Relaxed structures from a DFT study of the etch step (*O)2SiF2 + HCl(g) → (*O)SiClF2 + *OH (HCl breaking the Si-O back bond; once the site has reacted with 1 HF) on amorphous SiO2 with 1.4 free OH per nm²

They can include metastable forms, forms that only their symmetry keeps from distorting, and reference structures, such as a clean host or a free molecule. Many lattices were held, and may come from another functional. Learned potentials proposed many of the starting structures, and made any amorphous part.

A slab (1 Cl, 2 F, 9 H, 57 O and 29 Si atoms), relaxed in r2SCAN+rVV10 with the first 34 atoms held:
98
Lattice="12.0481 0 0 -0.1842 12.0409 0 0 0 25" pbc="T T F"
H 6.495 8.504 6
H 1.397 2.37 6.221
H 5.891 4.253 6.189
H 11.44 11.547 6.235
O 0.269 11.591 6.618
O 0.771 2.226 6.933
O 8.161 3.645 7.092
H 10.633 4.226 7.212
Si 6.606 3.958 7.436
Si 6.571 8.685 7.449
Si 0.771 0.764 7.654
O 7.192 10.182 7.744
H 2.94 4.14 7.884
Si 9.444 3.98 8.027
O 5.941 2.668 8.148
O 7.549 7.546 8.092
O 5.076 8.57 8.086
O 2.237 0.405 8.21
O 6.488 5.182 8.481
O 9.145 0.083 8.704
O 11.695 0.874 8.784
O 9.067 5.368 8.81
O 3.884 10.753 8.875
O 9.703 2.679 8.951
Si 7.654 6.183 8.968
Si 7.948 10.878 9.001
Si 3.326 0.06 9.347
Si 10.2 1.178 9.301
Si 4.285 9.267 9.312
O 8.806 9.659 9.647
O 2.968 8.441 9.835
O 6.863 11.426 10.101
O 5.329 9.28 10.562
O 2.308 11.819 10.685
Si 2.921 4.265 9.358
O 2.94 5.865 9.488
O 4.486 1.151 9.655
Si 5.339 2.527 9.663
O 4.305 3.714 9.993
O 1.703 3.581 10.222
O 7.359 6.451 10.53
Si 2.857 7.021 10.585
O 6.51 2.687 10.797
O 10.329 1.032 10.882
Si 9.237 9.546 11.226
O 1.436 6.814 11.343
O 4.176 7.016 11.549
O 10.687 10.102 11.64
O 9.068 3.173 11.723
O 9.07 8.021 11.72
Si 7.077 11.541 11.68
Si 1.309 3.252 11.783
O 11.747 3.035 11.924
Si 7.749 7.115 11.939
Si 5.026 8.369 11.907
Si 10.365 2.196 12.009
Si 7.593 2.533 11.998
O 8.159 10.416 12.041
O 7.887 0.934 12.082
Si 2.072 0.251 12.194
O 2.087 1.895 12.26
O 6.47 7.943 12.503
O 5.78 11.454 12.628
O 0.368 11.848 12.558
O 1.71 4.574 12.683
Si 1.238 6.141 12.812
O 4.098 9.213 12.903
O 8.142 5.995 13.034
Si 11.412 10.651 13
O 2.896 11.586 13.268
O 10.166 1.387 13.374
O 11.786 6.166 13.448
O 7.153 2.991 13.49
O 0.298 9.421 13.502
O 2.026 7.221 13.761
Si 3.595 10.294 13.992
O 10.285 11.127 14.123
Si 9.287 0.27 14.233
Si 6.103 11.635 14.247
O 7.723 11.341 14.338
Si 1.292 8.533 14.439
Si 8.69 5.819 14.52
F 9.33 4.379 14.662
O 6.082 1.079 14.837
O 2.482 9.528 14.923
O 4.904 10.726 14.875
Si 7.254 2.213 14.953
Si 11.44 6.551 15.015
O 9.827 6.87 14.981
O 8.669 1.433 15.252
F 7.476 5.918 15.518
O 0.254 7.844 15.502
H 11.331 4.516 15.942
H 6.639 4.102 16.02
O 11.795 5.353 16.032
H 8.927 8.582 16.093
O 6.982 3.218 16.169
Cl 8.032 9.106 16.848

A slab (1 Cl, 2 F, 9 H, 57 O and 29 Si atoms), relaxed in r2SCAN+rVV10 with the first 34 atoms held:
98
Lattice="12.0481 0 0 -0.1842 12.0409 0 0 0 25" pbc="T T F"
H 6.495 8.504 6
H 1.397 2.37 6.221
H 5.891 4.253 6.189
H 11.44 11.547 6.235
O 0.269 11.591 6.618
O 0.771 2.226 6.933
O 8.161 3.645 7.092
H 10.633 4.226 7.212
Si 6.606 3.958 7.436
Si 6.571 8.685 7.449
Si 0.771 0.764 7.654
O 7.192 10.182 7.744
H 2.94 4.14 7.884
Si 9.444 3.98 8.027
O 5.941 2.668 8.148
O 7.549 7.546 8.092
O 5.076 8.57 8.086
O 2.237 0.405 8.21
O 6.488 5.182 8.481
O 9.145 0.083 8.704
O 11.695 0.874 8.784
O 9.067 5.368 8.81
O 3.884 10.753 8.875
O 9.703 2.679 8.951
Si 7.654 6.183 8.968
Si 7.948 10.878 9.001
Si 3.326 0.06 9.347
Si 10.2 1.178 9.301
Si 4.285 9.267 9.312
O 8.806 9.659 9.647
O 2.968 8.441 9.835
O 6.863 11.426 10.101
O 5.329 9.28 10.562
O 2.308 11.819 10.685
Si 2.919 4.266 9.362
O 2.926 5.866 9.498
O 4.487 1.153 9.658
Si 5.342 2.53 9.669
O 4.309 3.719 9.991
O 1.708 3.577 10.232
O 7.353 6.436 10.535
Si 2.841 7.024 10.595
O 6.504 2.686 10.823
O 10.314 1.009 10.88
Si 9.263 9.522 11.221
O 1.425 6.818 11.361
O 4.168 7.019 11.551
O 9.071 3.151 11.732
O 9.049 7.999 11.703
O 10.728 10.035 11.651
Si 7.101 11.523 11.675
Si 1.301 3.253 11.793
O 11.743 3.007 11.916
Si 7.71 7.134 11.939
Si 4.995 8.387 11.898
Si 10.364 2.168 12.01
Si 7.593 2.527 12.023
O 8.23 10.447 12.035
O 7.858 0.925 12.117
Si 2.079 0.25 12.199
O 2.081 1.893 12.269
O 6.452 8.016 12.474
O 5.816 11.361 12.625
O 0.384 11.815 12.561
O 1.673 4.579 12.695
Si 1.224 6.155 12.842
O 4.053 9.226 12.881
Si 11.448 10.6 13.007
O 7.932 6.062 13.134
O 2.917 11.606 13.279
O 10.171 1.339 13.366
O 7.213 2.985 13.537
O 11.791 6.221 13.502
O 0.35 9.396 13.534
O 2.08 7.215 13.758
Si 3.607 10.303 13.994
O 10.313 11.08 14.132
Si 9.312 0.219 14.235
Si 6.137 11.57 14.234
O 7.753 11.271 14.377
Si 1.365 8.518 14.468
F 6.032 5.289 14.732
Si 7.411 6.063 14.651
O 9.923 7.571 14.688
O 6.099 1.027 14.773
O 4.933 10.684 14.876
Si 7.27 2.146 14.966
Si 11.317 6.783 14.98
O 2.529 9.538 14.953
H 9.713 8.328 15.243
O 8.691 1.38 15.26
F 8.443 5.246 15.517
O 0.391 7.83 15.571
Cl 7.02 7.821 15.562
O 11.199 5.584 16.047
H 10.353 5.133 16.122
O 6.96 3.067 16.241
H 6.226 3.683 16.17

A slab (1 Cl, 2 F, 9 H, 57 O and 29 Si atoms), relaxed in r2SCAN+rVV10 with the first 34 atoms held:
98
Lattice="12.0481 0 0 -0.1842 12.0409 0 0 0 25" pbc="T T F"
H 6.495 8.504 6
H 1.397 2.37 6.221
H 5.891 4.253 6.189
H 11.44 11.547 6.235
O 0.269 11.591 6.618
O 0.771 2.226 6.933
O 8.161 3.645 7.092
H 10.633 4.226 7.212
Si 6.606 3.958 7.436
Si 6.571 8.685 7.449
Si 0.771 0.764 7.654
O 7.192 10.182 7.744
H 2.94 4.14 7.884
Si 9.444 3.98 8.027
O 5.941 2.668 8.148
O 7.549 7.546 8.092
O 5.076 8.57 8.086
O 2.237 0.405 8.21
O 6.488 5.182 8.481
O 9.145 0.083 8.704
O 11.695 0.874 8.784
O 9.067 5.368 8.81
O 3.884 10.753 8.875
O 9.703 2.679 8.951
Si 7.654 6.183 8.968
Si 7.948 10.878 9.001
Si 3.326 0.06 9.347
Si 10.2 1.178 9.301
Si 4.285 9.267 9.312
O 8.806 9.659 9.647
O 2.968 8.441 9.835
O 6.863 11.426 10.101
O 5.329 9.28 10.562
O 2.308 11.819 10.685
Si 2.924 4.266 9.357
O 2.941 5.865 9.487
O 4.485 1.151 9.654
Si 5.336 2.525 9.658
O 4.309 3.715 9.996
O 1.709 3.576 10.219
O 7.362 6.439 10.535
Si 2.858 7.021 10.584
O 6.513 2.674 10.787
O 10.325 1.03 10.883
Si 9.236 9.536 11.227
O 1.439 6.815 11.341
O 4.18 7.017 11.542
O 10.687 10.094 11.643
O 9.068 3.17 11.721
O 9.066 8.011 11.716
Si 7.08 11.532 11.68
Si 1.313 3.254 11.782
O 11.75 3.035 11.912
Si 7.745 7.108 11.949
Si 5.025 8.369 11.907
Si 10.371 2.198 12.006
Si 7.599 2.522 11.98
O 8.161 10.411 12.045
O 7.892 0.926 12.097
Si 2.069 0.252 12.193
O 2.088 1.895 12.261
O 6.471 7.955 12.499
O 5.781 11.45 12.625
O 0.365 11.848 12.554
O 1.705 4.576 12.676
Si 1.243 6.145 12.813
O 4.097 9.214 12.903
Si 11.41 10.65 13
O 8.111 6.004 13.067
O 2.894 11.587 13.267
O 10.172 1.401 13.378
O 11.796 6.174 13.449
O 7.117 2.997 13.46
O 0.299 9.427 13.511
H 5.558 4.266 13.654
O 2.036 7.229 13.755
Si 3.591 10.293 13.991
O 10.275 11.139 14.112
Si 9.281 0.281 14.222
Si 6.097 11.639 14.242
Cl 4.667 4.93 14.312
Si 1.295 8.533 14.441
O 7.716 11.345 14.361
Si 8.658 5.887 14.57
F 9.247 4.424 14.74
O 6.067 1.091 14.811
Si 7.237 2.224 14.942
O 2.486 9.529 14.927
O 4.902 10.73 14.874
Si 11.432 6.565 15.013
O 9.838 6.906 14.961
O 8.654 1.458 15.23
O 0.273 7.84 15.508
F 7.473 6.084 15.577
H 11.265 4.543 15.949
H 6.27 3.911 16.038
O 11.77 5.358 16.028
O 6.975 3.26 16.131

A slab (1 Cl, 2 F, 9 H, 57 O and 29 Si atoms), relaxed in r2SCAN+rVV10 with the first 34 atoms held:
98
Lattice="12.0481 0 0 -0.1842 12.0409 0 0 0 25" pbc="T T F"
H 6.495 8.504 6
H 1.397 2.37 6.221
H 5.891 4.253 6.189
H 11.44 11.547 6.235
O 0.269 11.591 6.618
O 0.771 2.226 6.933
O 8.161 3.645 7.092
H 10.633 4.226 7.212
Si 6.606 3.958 7.436
Si 6.571 8.685 7.449
Si 0.771 0.764 7.654
O 7.192 10.182 7.744
H 2.94 4.14 7.884
Si 9.444 3.98 8.027
O 5.941 2.668 8.148
O 7.549 7.546 8.092
O 5.076 8.57 8.086
O 2.237 0.405 8.21
O 6.488 5.182 8.481
O 9.145 0.083 8.704
O 11.695 0.874 8.784
O 9.067 5.368 8.81
O 3.884 10.753 8.875
O 9.703 2.679 8.951
Si 7.654 6.183 8.968
Si 7.948 10.878 9.001
Si 3.326 0.06 9.347
Si 10.2 1.178 9.301
Si 4.285 9.267 9.312
O 8.806 9.659 9.647
O 2.968 8.441 9.835
O 6.863 11.426 10.101
O 5.329 9.28 10.562
O 2.308 11.819 10.685
Si 2.941 4.265 9.356
O 2.962 5.866 9.48
O 4.484 1.148 9.65
Si 5.344 2.516 9.66
O 4.324 3.713 9.997
O 1.723 3.579 10.217
O 7.36 6.445 10.533
Si 2.861 7.018 10.579
O 6.527 2.625 10.784
O 10.326 1.039 10.885
Si 9.23 9.531 11.225
O 1.436 6.801 11.324
O 4.174 7.015 11.55
O 10.681 10.093 11.626
O 9.061 3.169 11.715
O 9.063 8.009 11.722
Si 7.077 11.53 11.682
Si 1.319 3.259 11.775
O 11.752 3.062 11.892
Si 7.739 7.108 11.949
Si 5.02 8.371 11.908
Si 10.377 2.216 12.001
Si 7.595 2.519 11.999
O 8.15 10.4 12.046
O 7.913 0.911 12.144
Si 2.057 0.25 12.19
O 2.075 1.892 12.259
O 6.463 7.948 12.501
O 0.352 11.844 12.544
O 5.768 11.453 12.613
O 1.732 4.574 12.676
Si 1.245 6.138 12.799
O 4.085 9.215 12.898
Si 11.389 10.654 12.988
O 8.114 5.996 13.055
O 2.874 11.582 13.265
O 10.203 1.433 13.383
O 11.798 6.145 13.437
O 7.109 3.007 13.461
O 0.26 9.429 13.524
O 2.02 7.239 13.734
Si 3.567 10.287 13.988
O 10.227 11.149 14.071
Si 9.253 0.316 14.173
Si 6.061 11.641 14.235
Si 1.268 8.529 14.436
O 7.69 11.335 14.364
Si 8.71 5.773 14.517
F 9.339 4.318 14.595
O 6.03 1.086 14.8
Si 7.179 2.234 14.926
O 2.457 9.526 14.92
O 4.874 10.729 14.866
Si 11.456 6.51 15.013
O 9.851 6.794 14.986
O 8.61 1.465 15.183
H 7.873 9.743 15.352
O 0.257 7.814 15.5
F 7.523 5.762 15.562
H 11.41 4.461 15.91
O 11.852 5.308 16.012
O 6.801 3.186 16.146
H 6.933 4.138 16.114
Cl 7.494 8.771 16.117

A slab (1 Cl, 2 F, 9 H, 57 O and 29 Si atoms), relaxed in r2SCAN+rVV10 with the first 34 atoms held:
98
Lattice="12.0481 0 0 -0.1842 12.0409 0 0 0 25" pbc="T T F"
H 6.495 8.504 6
H 1.397 2.37 6.221
H 5.891 4.253 6.189
H 11.44 11.547 6.235
O 0.269 11.591 6.618
O 0.771 2.226 6.933
O 8.161 3.645 7.092
H 10.633 4.226 7.212
Si 6.606 3.958 7.436
Si 6.571 8.685 7.449
Si 0.771 0.764 7.654
O 7.192 10.182 7.744
H 2.94 4.14 7.884
Si 9.444 3.98 8.027
O 5.941 2.668 8.148
O 7.549 7.546 8.092
O 5.076 8.57 8.086
O 2.237 0.405 8.21
O 6.488 5.182 8.481
O 9.145 0.083 8.704
O 11.695 0.874 8.784
O 9.067 5.368 8.81
O 3.884 10.753 8.875
O 9.703 2.679 8.951
Si 7.654 6.183 8.968
Si 7.948 10.878 9.001
Si 3.326 0.06 9.347
Si 10.2 1.178 9.301
Si 4.285 9.267 9.312
O 8.806 9.659 9.647
O 2.968 8.441 9.835
O 6.863 11.426 10.101
O 5.329 9.28 10.562
O 2.308 11.819 10.685
Si 2.921 4.264 9.36
O 2.939 5.864 9.493
O 4.486 1.15 9.655
Si 5.34 2.526 9.659
O 4.304 3.711 9.994
O 1.703 3.583 10.23
O 7.362 6.456 10.531
Si 2.861 7.022 10.588
O 6.528 2.686 10.77
O 10.32 1.027 10.886
Si 9.254 9.548 11.217
O 1.443 6.815 11.354
O 4.181 7.018 11.551
O 10.724 10.081 11.588
O 9.078 3.161 11.749
O 9.071 8.028 11.722
Si 7.096 11.541 11.68
Si 1.311 3.248 11.79
O 11.752 3.016 11.936
Si 7.749 7.124 11.939
Si 5.026 8.375 11.908
Si 10.369 2.174 12.033
Si 7.589 2.541 11.99
O 8.206 10.445 12.041
O 7.87 0.942 12.104
Si 2.081 0.254 12.194
O 2.101 1.897 12.265
O 6.472 7.957 12.505
O 0.375 11.851 12.544
O 5.809 11.4 12.634
O 1.707 4.571 12.693
Si 1.241 6.139 12.82
O 4.088 9.208 12.905
O 8.133 6.008 13.041
Si 11.422 10.642 12.955
O 2.905 11.588 13.268
O 10.196 1.364 13.402
O 7.094 3.034 13.45
O 11.79 6.173 13.456
O 0.321 9.421 13.465
O 2.028 7.214 13.778
Si 3.599 10.295 13.995
O 10.275 11.089 14.057
Si 6.115 11.618 14.25
Si 9.298 0.264 14.283
Si 1.296 8.542 14.425
O 7.731 11.321 14.4
Si 8.694 5.833 14.521
F 9.305 4.38 14.674
O 6.049 1.074 14.782
Si 7.181 2.244 14.903
O 2.481 9.535 14.926
O 4.911 10.712 14.881
Si 11.435 6.576 15.016
O 9.827 6.875 14.98
O 8.609 1.496 15.185
F 7.484 5.921 15.536
O 0.24 7.884 15.493
H 11.382 4.544 15.949
H 6.798 4.174 16.015
O 6.806 3.219 16.115
O 11.808 5.399 16.054
H 10.483 10.526 16.601
Cl 9.935 11.612 17.009

A slab (1 Cl, 2 F, 9 H, 57 O and 29 Si atoms), relaxed in r2SCAN+rVV10 with the first 34 atoms held:
98
Lattice="12.0481 0 0 -0.1842 12.0409 0 0 0 25" pbc="T T F"
H 6.495 8.504 6
H 1.397 2.37 6.221
H 5.891 4.253 6.189
H 11.44 11.547 6.235
O 0.269 11.591 6.618
O 0.771 2.226 6.933
O 8.161 3.645 7.092
H 10.633 4.226 7.212
Si 6.606 3.958 7.436
Si 6.571 8.685 7.449
Si 0.771 0.764 7.654
O 7.192 10.182 7.744
H 2.94 4.14 7.884
Si 9.444 3.98 8.027
O 5.941 2.668 8.148
O 7.549 7.546 8.092
O 5.076 8.57 8.086
O 2.237 0.405 8.21
O 6.488 5.182 8.481
O 9.145 0.083 8.704
O 11.695 0.874 8.784
O 9.067 5.368 8.81
O 3.884 10.753 8.875
O 9.703 2.679 8.951
Si 7.654 6.183 8.968
Si 7.948 10.878 9.001
Si 3.326 0.06 9.347
Si 10.2 1.178 9.301
Si 4.285 9.267 9.312
O 8.806 9.659 9.647
O 2.968 8.441 9.835
O 6.863 11.426 10.101
O 5.329 9.28 10.562
O 2.308 11.819 10.685
Si 2.92 4.265 9.359
O 2.937 5.865 9.493
O 4.486 1.151 9.655
Si 5.34 2.528 9.663
O 4.305 3.714 9.993
O 1.703 3.581 10.226
O 7.36 6.453 10.53
Si 2.857 7.022 10.588
O 6.513 2.69 10.795
O 10.328 1.031 10.882
Si 9.243 9.547 11.223
O 1.439 6.816 11.353
O 4.177 7.018 11.551
O 10.698 10.097 11.63
O 9.072 3.171 11.724
O 9.07 8.024 11.72
Si 7.082 11.541 11.68
Si 1.311 3.252 11.787
O 11.751 3.029 11.929
Si 7.748 7.12 11.938
Si 5.025 8.373 11.908
Si 10.366 2.191 12.013
Si 7.595 2.536 11.998
O 8.173 10.426 12.04
O 7.882 0.937 12.085
Si 2.075 0.253 12.194
O 2.093 1.896 12.263
O 6.47 7.951 12.504
O 5.785 11.442 12.627
O 0.371 11.85 12.555
O 1.713 4.574 12.688
Si 1.241 6.141 12.821
O 4.094 9.212 12.905
O 8.134 6.004 13.04
Si 11.417 10.649 12.991
O 2.899 11.588 13.268
O 10.165 1.382 13.378
O 7.155 2.998 13.488
O 11.791 6.163 13.461
O 0.307 9.42 13.492
O 2.029 7.22 13.771
Si 3.595 10.295 13.994
O 10.285 11.12 14.109
Si 9.289 0.262 14.241
Si 6.106 11.632 14.246
O 7.723 11.33 14.347
Si 1.294 8.537 14.441
Si 8.687 5.848 14.527
F 9.316 4.405 14.686
O 6.083 1.08 14.824
Si 7.252 2.216 14.949
O 2.484 9.531 14.926
O 4.907 10.724 14.874
Si 11.435 6.564 15.022
O 9.826 6.902 14.969
O 8.665 1.431 15.25
F 7.476 5.959 15.531
O 0.253 7.857 15.504
H 6.677 4.121 16.014
H 11.303 4.538 15.967
H 9.378 8.891 16.005
O 11.768 5.375 16.054
O 6.965 3.217 16.163
Cl 9.098 9.629 17.016

A slab (1 Cl, 2 F, 9 H, 57 O and 29 Si atoms), relaxed in r2SCAN+rVV10 with the first 34 atoms held:
98
Lattice="12.0481 0 0 -0.1842 12.0409 0 0 0 25" pbc="T T F"
H 6.495 8.504 6
H 1.397 2.37 6.221
H 5.891 4.253 6.189
H 11.44 11.547 6.235
O 0.269 11.591 6.618
O 0.771 2.226 6.933
O 8.161 3.645 7.092
H 10.633 4.226 7.212
Si 6.606 3.958 7.436
Si 6.571 8.685 7.449
Si 0.771 0.764 7.654
O 7.192 10.182 7.744
H 2.94 4.14 7.884
Si 9.444 3.98 8.027
O 5.941 2.668 8.148
O 7.549 7.546 8.092
O 5.076 8.57 8.086
O 2.237 0.405 8.21
O 6.488 5.182 8.481
O 9.145 0.083 8.704
O 11.695 0.874 8.784
O 9.067 5.368 8.81
O 3.884 10.753 8.875
O 9.703 2.679 8.951
Si 7.654 6.183 8.968
Si 7.948 10.878 9.001
Si 3.326 0.06 9.347
Si 10.2 1.178 9.301
Si 4.285 9.267 9.312
O 8.806 9.659 9.647
O 2.968 8.441 9.835
O 6.863 11.426 10.101
O 5.329 9.28 10.562
O 2.308 11.819 10.685
Si 2.931 4.276 9.359
O 2.94 5.873 9.497
O 4.482 1.154 9.656
Si 5.339 2.526 9.659
O 4.314 3.719 9.993
O 1.717 3.596 10.233
O 7.341 6.456 10.512
Si 2.839 7.029 10.594
O 6.52 2.672 10.785
O 10.35 1.051 10.883
Si 9.205 9.512 11.242
O 1.409 6.814 11.341
O 4.144 7.031 11.573
O 9.081 3.211 11.715
O 9.042 7.985 11.724
O 10.652 10.075 11.688
Si 7.086 11.549 11.68
Si 1.315 3.278 11.791
O 11.748 3.081 11.91
Si 5.031 8.366 11.91
O 7.957 0.934 12.037
Si 10.383 2.223 11.994
Si 7.612 2.521 11.97
Si 7.726 7.058 11.958
O 8.115 10.382 12.053
Si 2.066 0.257 12.191
O 2.066 1.903 12.266
O 6.455 7.907 12.503
O 0.369 11.826 12.548
O 5.792 11.563 12.641
O 1.694 4.599 12.703
H 8.649 5.206 12.778
Si 1.227 6.172 12.829
O 4.143 9.255 12.907
O 8.028 5.898 13.039
Si 11.404 10.646 13.023
O 2.905 11.614 13.264
O 10.191 1.446 13.378
O 7.195 2.983 13.459
O 11.792 6.208 13.515
O 0.284 9.43 13.575
O 2.054 7.264 13.728
Si 3.628 10.334 13.986
O 10.29 11.179 14.137
Si 9.309 0.331 14.239
O 7.738 11.416 14.348
Si 6.117 11.717 14.263
Si 1.342 8.557 14.462
O 6.11 1.147 14.903
O 2.529 9.561 14.923
O 4.924 10.794 14.876
Si 7.279 2.285 14.954
Si 11.415 6.679 15.049
O 9.919 7.303 14.969
F 7.581 8.392 15.006
O 8.704 1.508 15.257
O 0.4 7.829 15.576
Si 8.6 7.537 15.832
H 7.135 4.305 15.938
H 11.024 4.639 15.936
O 6.988 3.367 16.093
O 11.495 5.459 16.101
F 7.908 6.149 16.151
Cl 8.971 8.464 17.573

A slab (1 Cl, 2 F, 9 H, 57 O and 29 Si atoms), relaxed in r2SCAN+rVV10 with the first 34 atoms held:
98
Lattice="12.0481 0 0 -0.1842 12.0409 0 0 0 25" pbc="T T F"
H 6.495 8.504 6
H 1.397 2.37 6.221
H 5.891 4.253 6.189
H 11.44 11.547 6.235
O 0.269 11.591 6.618
O 0.771 2.226 6.933
O 8.161 3.645 7.092
H 10.633 4.226 7.212
Si 6.606 3.958 7.436
Si 6.571 8.685 7.449
Si 0.771 0.764 7.654
O 7.192 10.182 7.744
H 2.94 4.14 7.884
Si 9.444 3.98 8.027
O 5.941 2.668 8.148
O 7.549 7.546 8.092
O 5.076 8.57 8.086
O 2.237 0.405 8.21
O 6.488 5.182 8.481
O 9.145 0.083 8.704
O 11.695 0.874 8.784
O 9.067 5.368 8.81
O 3.884 10.753 8.875
O 9.703 2.679 8.951
Si 7.654 6.183 8.968
Si 7.948 10.878 9.001
Si 3.326 0.06 9.347
Si 10.2 1.178 9.301
Si 4.285 9.267 9.312
O 8.806 9.659 9.647
O 2.968 8.441 9.835
O 6.863 11.426 10.101
O 5.329 9.28 10.562
O 2.308 11.819 10.685
Si 2.939 4.28 9.357
O 2.962 5.877 9.491
O 4.481 1.152 9.653
Si 5.336 2.523 9.652
O 4.319 3.719 9.996
O 1.725 3.607 10.23
O 7.336 6.446 10.52
Si 2.841 7.029 10.59
O 6.524 2.655 10.768
O 10.345 1.027 10.883
Si 9.205 9.51 11.244
O 1.404 6.809 11.319
O 9.089 3.181 11.647
O 4.137 7.037 11.58
O 9.035 7.988 11.739
O 10.655 10.068 11.682
Si 7.081 11.545 11.68
Si 1.315 3.285 11.784
Si 7.628 2.531 11.939
O 11.753 3.076 11.882
Si 5.025 8.373 11.913
Si 10.388 2.223 11.973
Si 7.73 7.052 11.965
O 7.926 0.936 12.095
O 8.127 10.396 12.057
Si 2.057 0.263 12.187
O 2.067 1.91 12.261
O 6.45 7.91 12.493
O 0.357 11.839 12.54
O 5.777 11.529 12.624
O 1.679 4.608 12.703
Si 1.211 6.184 12.811
O 4.143 9.26 12.918
Si 11.389 10.661 13.018
O 8.139 5.936 13.054
H 7.598 5.15 13.199
O 2.888 11.616 13.263
O 10.195 1.473 13.371
O 7.204 3.092 13.407
O 11.772 6.237 13.481
O 0.269 9.455 13.592
O 2.039 7.281 13.704
Si 3.616 10.342 13.99
O 10.257 11.202 14.11
Si 9.277 0.362 14.205
Si 6.095 11.736 14.239
O 7.712 11.436 14.365
Si 1.33 8.564 14.459
O 6.073 1.205 14.786
Si 7.24 2.336 14.893
O 9.911 7.412 14.935
O 2.521 9.562 14.926
O 4.904 10.831 14.88
Si 11.374 6.71 15.005
F 7.508 8.36 15.056
O 8.659 1.563 15.197
O 0.391 7.818 15.565
H 11.03 4.617 15.746
Si 8.591 7.524 15.819
O 6.872 3.388 16.037
O 11.37 5.466 16.035
H 7.266 4.265 16.079
F 7.974 6.084 16.085
Cl 8.933 8.375 17.605

A slab (1 Cl, 2 F, 9 H, 57 O and 29 Si atoms), relaxed in r2SCAN+rVV10 with the first 34 atoms held:
98
Lattice="12.0481 0 0 -0.1842 12.0409 0 0 0 25" pbc="T T F"
H 6.495 8.504 6
H 1.397 2.37 6.221
H 5.891 4.253 6.189
H 11.44 11.547 6.235
O 0.269 11.591 6.618
O 0.771 2.226 6.933
O 8.161 3.645 7.092
H 10.633 4.226 7.212
Si 6.606 3.958 7.436
Si 6.571 8.685 7.449
Si 0.771 0.764 7.654
O 7.192 10.182 7.744
H 2.94 4.14 7.884
Si 9.444 3.98 8.027
O 5.941 2.668 8.148
O 7.549 7.546 8.092
O 5.076 8.57 8.086
O 2.237 0.405 8.21
O 6.488 5.182 8.481
O 9.145 0.083 8.704
O 11.695 0.874 8.784
O 9.067 5.368 8.81
O 3.884 10.753 8.875
O 9.703 2.679 8.951
Si 7.654 6.183 8.968
Si 7.948 10.878 9.001
Si 3.326 0.06 9.347
Si 10.2 1.178 9.301
Si 4.285 9.267 9.312
O 8.806 9.659 9.647
O 2.968 8.441 9.835
O 6.863 11.426 10.101
O 5.329 9.28 10.562
O 2.308 11.819 10.685
Si 2.936 4.279 9.358
O 2.952 5.877 9.494
O 4.48 1.154 9.654
Si 5.336 2.524 9.653
O 4.318 3.721 9.994
O 1.725 3.605 10.234
O 7.336 6.446 10.52
Si 2.84 7.03 10.593
O 6.522 2.662 10.772
O 10.345 1.026 10.881
Si 9.207 9.509 11.243
O 1.405 6.814 11.33
O 4.139 7.036 11.579
O 9.089 3.178 11.651
O 9.036 7.987 11.738
O 10.659 10.065 11.683
Si 7.082 11.544 11.68
Si 1.313 3.282 11.787
Si 7.628 2.531 11.942
O 11.753 3.07 11.883
Si 5.027 8.372 11.912
Si 10.387 2.218 11.977
Si 7.731 7.051 11.965
O 7.919 0.936 12.091
O 8.133 10.398 12.055
Si 2.06 0.262 12.188
O 2.068 1.908 12.264
O 6.452 7.912 12.494
O 0.364 11.831 12.545
O 5.781 11.518 12.627
O 1.679 4.605 12.707
Si 1.215 6.182 12.82
O 4.142 9.257 12.917
Si 11.394 10.653 13.019
O 8.141 5.941 13.056
H 7.615 5.145 13.207
O 2.896 11.617 13.264
O 10.194 1.45 13.364
O 7.21 3.085 13.416
O 11.787 6.236 13.51
O 0.276 9.442 13.584
O 2.053 7.272 13.716
Si 3.623 10.343 13.988
O 10.267 11.187 14.12
Si 9.287 0.347 14.211
Si 6.104 11.729 14.241
O 7.719 11.422 14.365
Si 1.341 8.563 14.455
O 6.085 1.195 14.791
Si 7.257 2.325 14.899
O 9.897 7.405 14.936
O 2.527 9.564 14.926
O 4.91 10.824 14.882
Si 11.363 6.723 15.02
F 7.501 8.359 15.081
O 8.67 1.544 15.204
O 0.405 7.821 15.569
Si 8.58 7.505 15.829
O 6.883 3.374 16.045
H 7.342 4.217 16.124
O 11.21 5.488 16.051
F 7.951 6.074 16.088
H -0.059 5.11 16.462
Cl 8.942 8.342 17.62
